Relaxed structures from a DFT study of an N vacancy near the interface of Si3N4 on the polar faces of Al0.25Ga0.75N

They can include metastable forms and reference structures, such as a clean host or a free molecule. Learned potentials proposed many of the starting structures, and made any amorphous part.

A periodic cell (Al20Ga55H21N145Si50, charge +4, net moment 1 μB), relaxed in r2SCAN:
291
Lattice="11.4786 0 0 -0.4415 11.4701 0 -0.3003 -0.2072 23.7841" pbc="T T T"
H 7.31 10.299 0.021
N 10.208 1.198 0.463
N 0.047 6.638 0.534
N 7.024 1.964 0.743
N 9.181 4.409 0.685
N 0.747 3.522 0.825
N 6.116 5.038 0.783
N 2.148 8.893 0.826
N 10.582 9.689 0.811
N 4.319 11.083 0.786
N 1.651 0.419 0.897
N 3.131 5.795 0.897
N 8.321 7.389 0.927
N 5.261 8.045 0.908
N 7.483 10.425 1.007
Ga 8.794 2.488 1.248
Al 0.417 1.677 1.345
Ga 10.157 7.875 1.345
Al 9.265 10.964 1.32
Ga 6.558 0.27 1.432
Ga 3.359 0.834 1.425
Ga 2.58 4.095 1.382
Ga 10.959 4.881 1.409
Ga 1.807 7.041 1.361
Al 0.858 10.181 1.401
Ga 5.931 3.25 1.474
Ga 7.877 5.604 1.464
Al 4.779 6.278 1.456
Ga 3.919 9.318 1.506
Ga 6.997 8.64 1.559
N 8.809 2.514 3.244
N 9.248 10.938 3.23
N 3.517 0.973 3.34
N 0.381 1.749 3.252
N 2.611 4.039 3.331
N 10.987 4.845 3.309
N 1.76 7.107 3.348
N 10.127 7.847 3.292
N 0.888 10.084 3.307
N 6.55 0.211 3.368
N 5.692 3.323 3.36
N 7.847 5.552 3.373
N 4.839 6.332 3.365
N 3.916 9.327 3.421
N 6.965 8.615 3.459
Ga 1.701 0.448 3.919
Ga 10.122 1.238 3.94
Ga 0.83 3.512 3.944
Al 3.062 5.824 3.91
Ga 10.572 9.654 3.929
Ga 7.035 1.996 3.961
Ga 3.92 2.757 3.979
Ga 9.225 4.287 3.955
Al 6.11 5.081 3.986
Ga -0.009 6.611 3.989
Ga 8.357 7.352 3.985
Al 5.233 8.083 4.021
Al 2.156 8.855 3.991
Ga 7.48 10.432 3.975
Ga 4.369 11.146 4.029
N 3.015 5.834 5.834
N 1.724 0.462 5.885
N 10.123 1.23 5.888
N 7.01 1.961 5.912
N 3.917 2.751 5.917
N 0.804 3.544 5.9
N 9.274 4.301 5.898
N 6.125 5.046 5.86
N -0.008 6.56 5.934
N 8.357 7.363 5.914
N 5.207 8.13 5.897
N 2.184 8.849 5.893
N 10.562 9.654 5.877
N 7.442 10.458 5.923
N 4.387 11.135 5.98
Al 6.568 0.211 6.531
Ga 0.41 1.74 6.546
Ga 8.792 2.502 6.509
Ga 5.688 3.266 6.529
Ga 2.589 4.05 6.519
Al 11.008 4.803 6.508
Ga 7.897 5.561 6.494
Ga 4.787 6.321 6.514
Al 1.741 7.092 6.485
Ga 10.137 7.875 6.525
Ga 6.996 8.642 6.5
Al 3.91 9.367 6.52
Ga 0.855 10.144 6.543
Ga 9.236 10.917 6.532
Ga 3.477 0.966 6.564
N 6.557 0.216 8.443
N 11.016 4.79 8.409
N 7.845 5.556 8.43
N 1.748 7.094 8.381
N 6.962 8.623 8.445
N 3.94 9.335 8.421
N 3.449 1.001 8.547
N 0.443 1.7 8.526
N 8.783 2.504 8.451
N 5.647 3.289 8.491
N 2.632 4.004 8.488
N 4.839 6.317 8.478
N 10.127 7.909 8.468
N 0.871 10.195 8.523
N 9.238 10.915 8.486
Ga 9.221 4.319 9.01
Al 6.126 5.041 9.037
Ga -0.021 6.603 9.016
Ga 8.335 7.363 9.002
Al 5.241 8.09 9.022
Ga 10.111 1.234 9.093
Ga 7.005 2.01 9.061
Al 3.922 2.763 9.091
Ga 0.854 3.517 9.115
Ga 3.037 5.815 9.08
Ga 2.169 8.855 9.104
Ga 7.459 10.399 9.056
Ga 4.338 11.127 9.052
Al 1.733 0.453 9.16
Ga 10.582 9.687 9.169
N 9.21 4.322 10.937
N 6.142 5.014 10.941
N -0.006 6.644 10.947
N 8.356 7.391 10.918
N 5.222 8.087 10.919
N 10.091 1.293 11.046
N 7.059 2.001 11.042
N 3.929 2.765 11.028
N 7.462 10.405 11.028
N 4.305 11.046 11.049
N 1.72 0.459 11.126
N 0.831 3.497 11.134
N 2.98 5.833 11.053
N 2.193 8.802 11.083
N 10.585 9.752 11.198
Ga 6.538 0.192 11.506
Al 8.811 2.587 11.541
Ga 10.973 4.874 11.511
Ga 4.801 6.276 11.542
Ga 6.996 8.597 11.55
Ga 3.515 0.966 11.611
Ga 5.711 3.256 11.62
Ga 7.881 5.631 11.557
Ga 10.109 7.903 11.589
Al 3.934 9.249 11.605
Al 0.361 1.715 11.658
Ga 2.607 4.052 11.728
Al 1.673 7.068 11.667
Ga 9.166 11.013 11.713
Ga 0.951 10.103 11.86
H 0.224 1.544 13.24
N 6.21 0.095 13.379
H 4.017 1.227 13.37
N 8.935 2.946 13.355
N 10.769 5.202 13.446
N 8.049 5.782 13.488
N 4.976 6.126 13.463
N 9.985 7.823 13.491
N 6.967 8.309 13.456
N 1.399 7.114 13.557
N 4.048 8.7 13.569
N 5.584 3.177 13.742
N 2.981 4.259 13.7
N 9.036 -0.029 13.802
N 1.561 9.811 13.818
H -0.047 4.532 13.859
Si 9.122 4.57 13.915
H 6.563 3.381 13.97
Si 8.386 7.424 13.999
H 4.21 9.619 14.005
Si -0.235 6.835 14.108
Si 5.478 7.641 14.051
Si 5.404 1.333 14.338
H 0.424 2.669 14.29
Si 4.628 4.673 14.25
Si 2.369 8.328 14.325
H 9.356 10.96 14.341
Si 8.863 1.698 14.49
Si 6.99 11.121 14.495
N 7.212 1.345 15.031
N 0.515 3.398 15.016
Si 0.872 10.595 15.1
Si 2.111 3.933 15.18
N 1.5 0.807 15.355
N 10.648 10.648 15.528
N 9.148 4.316 15.588
N 4.612 0.456 15.734
N 3.321 2.77 15.697
N 8.447 7.859 15.717
N 10.053 1.832 15.752
N 5.67 7.652 15.765
N 6.549 10.168 15.793
N -0.408 6.79 15.865
Si 10.559 3.462 16.026
N 4.716 4.846 15.972
N 2.791 8.04 16.018
Si -0.131 0.811 16.123
Si 2.985 1.174 16.126
H 8.98 5.12 16.177
N 1.935 5.277 16.263
Si 7.018 8.577 16.306
Si 9.789 7.589 16.746
N 1.264 10.031 16.745
Si 4.355 7.935 16.762
Si 5.231 10.874 16.773
H 6.394 2.058 16.943
Si 4.533 3.361 16.851
Si 0.461 5.754 16.997
Si 3.434 5.412 17.075
Si -0.385 10.208 17.147
Si 2.486 9.175 17.446
N 4.219 9.588 17.387
N 11.033 4.217 17.462
N 5.659 2.355 17.582
H 6.778 6.067 17.725
N 2.581 1.369 17.776
N 10.282 8.922 17.797
N -0.165 0.328 17.855
N 6.807 0.135 18.024
N 3.471 4.002 18.047
N 9.384 6.46 17.97
N 4.042 6.711 17.976
N 7.067 8.78 18.014
H 1.967 0.652 18.141
N 0.583 6.744 18.429
H 8.681 2.146 18.556
Si 7.915 5.989 18.654
Si 7.337 10.381 18.731
Si 2.656 2.732 18.805
Si 10.032 3.882 18.907
Si 5.869 1.279 19.035
N 9.609 2.211 18.967
N 8.325 4.432 19.21
Si 10.572 6.482 19.23
N 2.083 8.856 19.184
Si 10.336 0.7 19.271
N 8.948 10.687 19.345
Si 10.079 9.338 19.469
Si 6.487 8.16 19.574
Si 4.261 6.283 19.704
Si 1.59 7.27 19.749
N 4.948 -0.055 19.844
N 1.277 3.027 19.82
N 10.908 4.965 19.938
N 3.799 2.305 19.989
N 5.396 4.903 20.067
N 2.539 5.876 20.142
N 7.541 6.923 20.102
N 4.894 7.921 20.146
N 9.867 7.771 20.182
N 6.619 9.78 20.178
N 6.375 2.472 20.25
Si 7.087 4.031 20.312
N 2.112 0.319 20.358
Si 1.701 10.068 20.433
Si 1.107 4.647 20.479
N -0.065 9.875 20.458
Si 3.736 0.752 20.686
Si 4.869 3.358 20.672
Si 4.76 9.748 20.674
Si 1.092 1.591 20.904
N 10.958 0.928 20.986
H -0.433 10.677 20.994
N 0.564 7.353 21.329
Si 8.662 7.377 21.401
H 0.147 8.284 21.38
N 3.109 9.877 21.538
Si 7.235 10.123 21.782
N 8.342 0.3 22.011
N 7.321 4.33 22.044
N 0.746 4.838 22.184
N 9.513 6.031 22.231
N 8.194 8.776 22.191
H 7.541 0.853 22.34
N 4.482 3.621 22.342
N 5.507 10.157 22.268
N 4.01 0.949 22.38
Si 9.786 1.256 22.373
N 1.615 2.295 22.389
N 10.079 3.038 22.368
H 5.429 6.142 22.427
Si -0.207 6.229 22.522
Si 8.93 4.395 22.702
Si 5.742 4.754 22.816
Si 4.03 10.832 22.826
Si 0.328 3.352 22.889
Si 3.335 2.416 22.994
H 1.943 8.681 23.591
H 10.226 9.461 23.572
H 7.948 7.337 23.704
H 4.991 7.901 23.672

A periodic cell (Al20Ga55H21N145Si50, charge +4, net moment 1 μB), relaxed in r2SCAN:
291
Lattice="11.4786 0 0 -0.4415 11.4701 0 -0.3003 -0.2072 23.7841" pbc="T T T"
H 7.297 10.317 0.011
N 10.206 1.196 0.456
N 0.046 6.631 0.53
N 7.029 1.965 0.739
N 9.189 4.41 0.676
N 0.744 3.511 0.811
N 6.125 5.045 0.772
N 2.151 8.888 0.811
N 10.578 9.685 0.793
N 4.322 11.081 0.786
N 1.647 0.412 0.886
N 8.32 7.394 0.904
N 5.262 8.045 0.884
N 3.11 5.764 1.017
N 7.479 10.43 0.997
Ga 8.807 2.487 1.228
Al 0.405 1.669 1.329
Ga 2.614 3.927 1.338
Ga 10.149 7.873 1.324
Al 9.263 10.964 1.302
Ga 6.559 0.273 1.428
Ga 3.348 0.769 1.443
Ga 10.966 4.877 1.395
Ga 7.9 5.61 1.447
Ga 1.739 7.081 1.375
Al 0.846 10.175 1.384
Ga 5.97 3.263 1.475
Al 4.855 6.293 1.458
Ga 7.01 8.647 1.54
Ga 3.923 9.317 1.491
N 0.388 1.745 3.241
N 8.814 2.511 3.234
N 9.252 10.934 3.218
N 3.518 0.967 3.341
N 2.629 4.042 3.294
N 10.993 4.84 3.298
N 4.829 6.325 3.345
N 1.773 7.093 3.334
N 10.131 7.842 3.277
N 0.891 10.076 3.293
N 6.553 0.21 3.364
N 5.7 3.322 3.353
N 7.849 5.552 3.36
N 6.965 8.61 3.443
N 3.918 9.323 3.407
Ga 1.697 0.441 3.921
Ga 10.125 1.235 3.932
Ga 0.832 3.51 3.929
Ga 9.228 4.283 3.947
Al 3.064 5.811 3.928
Ga 10.572 9.65 3.921
Ga 7.047 1.991 3.958
Ga 3.933 2.751 3.974
Al 6.12 5.074 3.982
Ga -0.018 6.603 3.983
Ga 8.36 7.351 3.977
Al 5.236 8.089 4.014
Al 2.162 8.858 3.987
Ga 7.485 10.43 3.968
Ga 4.378 11.142 4.03
N 3.018 5.828 5.831
N 1.728 0.457 5.881
N 10.127 1.227 5.879
N 7.013 1.958 5.907
N 3.92 2.748 5.906
N 0.813 3.541 5.883
N 9.278 4.298 5.888
N 6.127 5.046 5.851
N -0.001 6.558 5.923
N 8.361 7.36 5.904
N 5.209 8.124 5.886
N 2.187 8.843 5.883
N 10.566 9.651 5.867
N 7.446 10.454 5.915
N 4.39 11.13 5.975
Al 6.573 0.208 6.531
Ga 0.413 1.736 6.545
Ga 8.797 2.499 6.508
Ga 5.693 3.263 6.529
Ga 2.592 4.042 6.525
Al 11.013 4.798 6.503
Ga 7.903 5.559 6.492
Ga 4.793 6.319 6.52
Al 1.743 7.089 6.489
Ga 10.14 7.873 6.523
Ga 7 8.639 6.499
Al 3.913 9.362 6.521
Ga 0.857 10.139 6.545
Ga 9.24 10.914 6.531
Ga 3.48 0.961 6.565
N 6.561 0.212 8.438
N 8.787 2.501 8.446
N 11.021 4.786 8.4
N 7.848 5.553 8.423
N 1.752 7.09 8.379
N 6.964 8.62 8.44
N 3.943 9.331 8.416
N 3.453 0.998 8.541
N 0.447 1.697 8.52
N 5.649 3.287 8.486
N 2.635 4 8.486
N 4.842 6.313 8.475
N 10.132 7.906 8.463
N 0.875 10.191 8.52
N 9.242 10.911 8.481
Ga 9.226 4.315 9.011
Al 6.131 5.037 9.041
Ga -0.018 6.598 9.02
Ga 8.339 7.359 9.004
Al 5.244 8.088 9.026
Ga 10.115 1.23 9.096
Ga 7.009 2.007 9.064
Al 3.926 2.758 9.098
Ga 0.858 3.514 9.122
Ga 3.04 5.811 9.088
Ga 2.173 8.852 9.11
Ga 7.463 10.396 9.06
Ga 4.342 11.124 9.058
Al 1.738 0.45 9.165
Ga 10.586 9.684 9.175
N 9.214 4.319 10.934
N 6.146 5.01 10.941
N -0.002 6.64 10.945
N 8.36 7.387 10.915
N 5.224 8.083 10.918
N 10.095 1.29 11.046
N 7.062 1.998 11.04
N 3.932 2.763 11.029
N 7.466 10.402 11.027
N 4.308 11.043 11.048
N 1.726 0.456 11.125
N 0.835 3.494 11.134
N 2.982 5.829 11.054
N 2.196 8.799 11.083
N 10.588 9.749 11.198
Ga 6.541 0.188 11.512
Al 8.815 2.586 11.544
Ga 10.976 4.871 11.522
Ga 4.805 6.272 11.549
Ga 3.52 0.964 11.632
Ga 5.713 3.252 11.627
Ga 7.886 5.628 11.564
Ga 10.112 7.898 11.597
Ga 6.999 8.593 11.553
Al 3.938 9.246 11.611
Al 0.366 1.711 11.662
Ga 2.611 4.05 11.745
Al 1.676 7.065 11.674
Ga 9.168 11.01 11.726
Ga 0.955 10.1 11.872
H 0.229 1.535 13.242
N 6.218 0.093 13.383
H 4.015 1.216 13.361
N 8.936 2.945 13.356
N 10.772 5.199 13.45
N 8.053 5.78 13.488
N 4.98 6.122 13.464
N 9.988 7.819 13.492
N 6.968 8.305 13.453
N 1.399 7.115 13.559
N 4.05 8.698 13.568
N 5.586 3.172 13.745
N 2.98 4.253 13.707
N 9.044 -0.034 13.803
N 1.564 9.812 13.821
H -0.046 4.529 13.87
Si 9.125 4.569 13.924
H 6.564 3.379 13.975
Si 8.388 7.425 14.006
H 4.213 9.615 14.008
Si -0.232 6.834 14.121
Si 5.48 7.638 14.054
Si 5.42 1.33 14.35
H 0.431 2.668 14.302
Si 4.623 4.671 14.255
Si 2.37 8.327 14.332
H 9.366 10.958 14.348
Si 8.873 1.697 14.493
Si 6.998 11.114 14.501
N 7.221 1.342 15.033
N 0.518 3.402 15.021
Si 0.877 10.594 15.11
Si 2.112 3.94 15.19
N 1.506 0.806 15.36
N 10.653 10.647 15.528
N 9.151 4.314 15.594
N 4.618 0.459 15.736
N 10.061 1.833 15.75
N 3.32 2.773 15.712
N 8.447 7.863 15.714
N 5.667 7.653 15.764
N 6.551 10.163 15.797
N -0.404 6.792 15.872
Si 10.564 3.465 16.038
N 4.718 4.844 15.975
N 2.792 8.041 16.021
Si -0.128 0.807 16.128
Si 2.99 1.173 16.132
H 8.98 5.112 16.193
N 1.935 5.279 16.279
Si 7.018 8.569 16.316
Si 9.785 7.588 16.754
Si 4.355 7.938 16.766
N 1.266 10.031 16.752
Si 5.235 10.87 16.782
H 6.4 2.052 16.946
Si 4.542 3.361 16.859
Si 0.46 5.763 17.023
Si 3.437 5.413 17.084
Si -0.387 10.202 17.154
N 4.215 9.59 17.392
N 11.037 4.218 17.471
Si 2.481 9.17 17.464
N 5.668 2.352 17.587
H 6.776 6.048 17.702
N 2.596 1.367 17.785
N 10.279 8.92 17.795
N -0.164 0.329 17.852
N 9.37 6.439 17.947
N 6.816 0.127 18.029
N 4.051 6.713 17.978
N 7.051 8.765 18.021
H 1.98 0.65 18.146
N 3.481 3.998 18.054
H 8.681 2.156 18.542
N 0.575 6.752 18.455
Si 7.898 6 18.653
Si 7.342 10.36 18.739
Si 2.649 2.737 18.811
Si 10.024 3.892 18.912
Si 5.894 1.275 19.04
N 9.604 2.212 18.962
N 8.316 4.433 19.204
Si 10.532 6.521 19.235
N 2.086 8.855 19.197
Si 10.322 0.691 19.257
N 8.947 10.677 19.348
Si 10.082 9.302 19.496
Si 6.469 8.13 19.591
Si 4.243 6.296 19.71
N 1.253 3.035 19.802
Si 1.576 7.278 19.8
N 4.956 -0.027 19.858
N 10.896 4.984 19.943
N 3.752 2.328 20.037
N 5.375 4.908 20.084
N 2.534 5.863 20.131
N 7.466 6.863 20.113
N 9.871 7.78 20.18
N 4.862 7.936 20.157
N 6.604 9.767 20.178
N 6.358 2.489 20.252
Si 7.072 4.059 20.302
N 2.112 0.33 20.357
Si 1.685 10.076 20.433
Si 1.095 4.661 20.457
N -0.056 9.896 20.451
Si 3.729 0.759 20.698
Si 4.856 3.368 20.669
Si 4.756 9.751 20.673
Si 1.08 1.598 20.877
N 10.948 0.941 20.974
H -0.42 10.705 20.969
Si 8.665 7.386 21.327
N 0.687 7.385 21.422
H 0.146 8.251 21.381
N 3.111 9.913 21.539
Si 7.236 10.107 21.773
N 8.339 0.296 22.004
N 7.323 4.333 22.044
N 0.764 4.84 22.187
N 9.526 6.041 22.223
N 8.175 8.757 22.184
H 7.534 0.85 22.32
Si 9.781 1.257 22.341
N 5.508 10.166 22.276
N 4 0.969 22.407
N 1.598 2.297 22.372
N 10.074 3.042 22.363
N 4.472 3.646 22.354
H 5.422 6.156 22.438
Si -0.185 6.255 22.485
Si 8.94 4.417 22.681
Si 5.758 4.764 22.794
Si 4.03 10.843 22.815
Si 3.304 2.446 22.945
Si 0.312 3.354 22.869
H 5.007 7.918 23.649
H 1.923 8.665 23.572
H 10.217 9.454 23.553
H 7.96 7.356 23.677

A periodic cell (Al20Ga55H21N145Si50, charge -2, net moment 1 μB), relaxed in r2SCAN:
291
Lattice="11.4786 0 0 -0.4415 11.4701 0 -0.3003 -0.2072 23.7841" pbc="T T T"
H 7.496 10.242 0.027
N 10.269 1.182 0.423
N 0.064 6.665 0.536
N 9.2 4.449 0.69
N 7.202 1.935 0.801
N 0.66 3.583 0.81
N 6.189 5.09 0.797
N 2.18 8.904 0.849
N 10.631 9.695 0.834
N 4.396 11.021 0.822
N 8.37 7.399 0.943
N 5.314 8.039 0.936
N 3.15 5.875 0.956
N 7.566 10.401 1.021
N 1.732 0.38 1.05
Ga 2.632 4.067 1.065
Al 0.514 1.697 1.196
Ga 8.902 2.502 1.235
Ga 5.831 3.122 1.347
Ga 10.19 7.885 1.339
Al 9.331 10.996 1.317
Ga 6.628 0.263 1.395
Ga 3.473 0.918 1.405
Ga 10.968 4.921 1.409
Ga 1.819 7.065 1.361
Al 0.907 10.172 1.443
Ga 7.893 5.603 1.473
Al 4.825 6.264 1.453
Ga 3.959 9.303 1.509
Ga 7.042 8.637 1.561
N 0.411 1.761 3.205
N 2.649 4.034 3.244
N 9.291 10.949 3.243
N 8.87 2.53 3.267
N 5.756 3.316 3.341
N 11.01 4.869 3.323
N 10.148 7.856 3.305
N 0.909 10.055 3.349
N 6.596 0.199 3.362
N 3.563 0.954 3.386
N 7.887 5.561 3.397
N 4.883 6.326 3.376
N 1.773 7.114 3.367
N 3.947 9.309 3.439
N 6.998 8.617 3.473
Ga 1.737 0.461 3.828
Al 3.083 5.792 3.818
Ga 10.181 1.261 3.92
Ga 7.071 2.01 3.901
Ga 3.961 2.774 3.903
Ga 0.893 3.52 3.858
Ga 10.597 9.657 3.934
Ga 9.262 4.293 3.955
Al 6.144 5.048 3.955
Ga 0.014 6.618 3.989
Ga 8.383 7.35 3.985
Al 5.263 8.069 4.015
Al 2.188 8.846 3.999
Ga 7.517 10.441 3.963
Ga 4.406 11.145 4.011
N 3.031 5.833 5.8
N 1.733 0.462 5.856
N 10.143 1.229 5.89
N 7.034 1.952 5.896
N 3.938 2.757 5.887
N 0.822 3.547 5.868
N 9.292 4.302 5.914
N 6.148 5.041 5.853
N 0.006 6.563 5.947
N 8.376 7.363 5.927
N 5.231 8.125 5.899
N 2.205 8.847 5.903
N 10.573 9.653 5.891
N 7.465 10.456 5.926
N 4.414 11.126 5.979
Al 6.586 0.214 6.517
Ga 3.49 0.971 6.511
Ga 0.436 1.746 6.515
Ga 8.802 2.497 6.496
Ga 5.705 3.252 6.499
Ga 2.609 4.047 6.474
Al 11.031 4.796 6.494
Ga 7.909 5.557 6.487
Ga 4.798 6.307 6.484
Al 1.764 7.084 6.467
Ga 10.154 7.875 6.53
Ga 7.013 8.645 6.497
Al 3.932 9.367 6.51
Ga 0.874 10.156 6.521
Ga 9.252 10.923 6.533
N 6.561 0.215 8.429
N 8.782 2.5 8.45
N 11.021 4.787 8.403
N 7.849 5.554 8.431
N 1.753 7.09 8.368
N 6.966 8.626 8.449
N 3.946 9.329 8.407
N 3.447 1.003 8.5
N 0.444 1.702 8.509
N 5.655 3.281 8.476
N 2.637 4.005 8.459
N 4.847 6.311 8.461
N 10.131 7.91 8.477
N 0.871 10.192 8.51
N 9.235 10.915 8.494
Ga 9.226 4.311 9.008
Al 6.125 5.029 9.032
Ga -0.013 6.599 9.012
Ga 8.336 7.36 9.005
Al 5.24 8.085 9.014
Ga 4.329 11.138 9.045
Al 1.743 0.456 9.142
Ga 10.116 1.238 9.093
Ga 7 1.998 9.076
Al 3.92 2.756 9.078
Ga 0.87 3.515 9.109
Ga 3.043 5.808 9.074
Ga 2.174 8.856 9.092
Ga 7.448 10.409 9.076
Ga 10.585 9.694 9.178
N 9.203 4.314 10.938
N 6.134 5 10.934
N -0.012 6.641 10.941
N 8.347 7.384 10.918
N 5.212 8.083 10.906
N 10.078 1.296 11.046
N 3.91 2.767 10.988
N 2.969 5.84 11.03
N 7.433 10.412 11.045
N 4.269 11.048 10.993
N 1.696 0.453 11.073
N 7.043 1.98 11.057
N 0.827 3.495 11.119
N 2.182 8.804 11.069
N 10.566 9.755 11.206
Ga 10.974 4.865 11.516
Ga 6.465 0.168 11.592
Al 0.363 1.706 11.636
Al 8.791 2.579 11.561
Ga 5.674 3.23 11.625
Ga 7.867 5.621 11.566
Ga 4.787 6.268 11.551
Ga 10.101 7.901 11.596
Ga 6.981 8.595 11.556
Al 3.928 9.266 11.592
Ga 3.481 0.969 11.694
Al 1.671 7.071 11.67
Ga 9.133 11.026 11.748
Ga 2.608 4.056 11.777
Ga 0.95 10.12 11.858
H 0.247 1.507 13.215
H 3.697 1.128 13.273
N 6.071 0.015 13.425
N 8.92 2.948 13.367
N 10.776 5.203 13.442
N 6.952 8.282 13.444
N 8.058 5.773 13.485
N 4.992 6.106 13.454
N 1.371 7.159 13.541
N 9.968 7.82 13.491
N 4.037 8.692 13.545
N 5.552 3.146 13.732
N 2.931 4.279 13.658
N 8.992 -0.002 13.798
N 1.566 9.84 13.809
H -0.036 4.538 13.87
Si 9.129 4.567 13.92
H 4.241 9.626 13.941
H 6.523 3.397 13.955
Si 8.368 7.419 14.003
Si 5.461 7.62 14.041
Si -0.237 6.844 14.113
Si 4.529 4.659 14.224
H 0.428 2.655 14.288
Si 2.361 8.348 14.317
H 9.298 10.979 14.349
Si 5.58 1.349 14.459
Si 8.812 1.726 14.549
Si 6.929 11.189 14.496
N 0.526 3.397 14.992
N 7.238 1.394 15.145
Si 2.146 3.908 15.125
Si 0.881 10.606 15.106
N 1.504 0.807 15.385
N 10.65 10.643 15.494
N 9.172 4.315 15.587
N 10.079 1.838 15.726
N 3.33 2.747 15.72
N 8.419 7.86 15.709
N 4.623 0.478 15.772
N 5.64 7.668 15.75
N 6.554 10.192 15.807
N -0.422 6.789 15.86
Si 10.589 3.456 16.018
N 4.667 4.841 15.958
N 2.77 8.05 16.004
Si -0.133 0.802 16.113
Si 2.988 1.189 16.171
H 9.006 5.104 16.198
N 1.914 5.265 16.244
Si 6.987 8.592 16.304
Si 9.763 7.58 16.742
N 1.243 10.018 16.749
Si 4.326 7.934 16.759
Si 5.215 10.882 16.8
Si 4.489 3.354 16.866
H 6.377 2.074 16.999
Si 0.462 5.754 17.008
Si 3.397 5.399 17.076
Si -0.414 10.197 17.129
N 4.189 9.586 17.391
N 11.036 4.216 17.454
Si 2.46 9.166 17.476
N 5.636 2.387 17.627
H 6.762 6.06 17.687
N -0.211 0.315 17.818
N 2.582 1.357 17.825
N 10.254 8.914 17.766
N 9.351 6.431 17.931
N 4.009 6.71 17.966
N 6.987 8.758 18.011
N 6.725 0.13 18.072
N 3.433 4.007 18.069
H 2.089 0.596 18.268
N 0.561 6.753 18.438
H 8.579 2.2 18.489
Si 7.874 6.011 18.65
Si 7.264 10.357 18.73
N 9.536 2.219 18.825
Si 2.651 2.73 18.86
Si 9.984 3.891 18.877
Si 5.791 1.309 19.095
Si 10.221 0.687 19.177
N 8.289 4.447 19.193
Si 10.523 6.504 19.224
N 2.061 8.858 19.211
N 8.881 10.652 19.271
Si 10.046 9.3 19.469
Si 6.419 8.129 19.597
Si 4.216 6.273 19.711
Si 1.556 7.27 19.807
N 4.88 -0.012 19.926
N 1.272 3.009 19.874
N 10.874 4.962 19.911
N 3.808 2.325 20.036
N 5.356 4.911 20.061
N 2.505 5.857 20.137
N 7.449 6.882 20.097
N 9.852 7.773 20.151
N 4.818 7.927 20.156
N 6.557 9.762 20.177
N 6.371 2.5 20.283
Si 7.052 4.075 20.314
N 2.073 0.346 20.42
N -0.092 9.902 20.417
Si 1.063 4.624 20.491
Si 1.664 10.097 20.462
Si 4.859 3.384 20.747
Si 4.707 9.774 20.702
Si 3.679 0.815 20.829
N 10.795 0.903 20.826
Si 0.93 1.553 20.927
H -0.477 10.732 20.89
Si 8.658 7.385 21.325
N 0.66 7.366 21.41
H 0.105 8.222 21.373
N 3.076 9.918 21.585
Si 7.197 10.11 21.774
N 8.311 0.274 22.028
N 7.321 4.421 22.027
N 0.698 4.785 22.185
N 9.525 6.06 22.223
N 8.161 8.764 22.156
Si 9.769 1.259 22.31
N 9.916 3.049 22.326
N 5.488 10.148 22.281
N 4.595 3.691 22.391
H 5.458 6.229 22.438
H 7.544 0.802 22.466
N 4.038 1.016 22.502
N 1.066 1.98 22.5
Si -0.184 6.233 22.512
Si 8.902 4.432 22.692
Si 5.799 4.846 22.84
Si 0.167 3.294 22.869
Si 4.039 10.86 22.873
Si 3.844 2.497 23.544
H 1.958 8.697 23.613
H 10.307 9.479 23.593
H 7.998 7.327 23.715
H 5.04 7.9 23.7
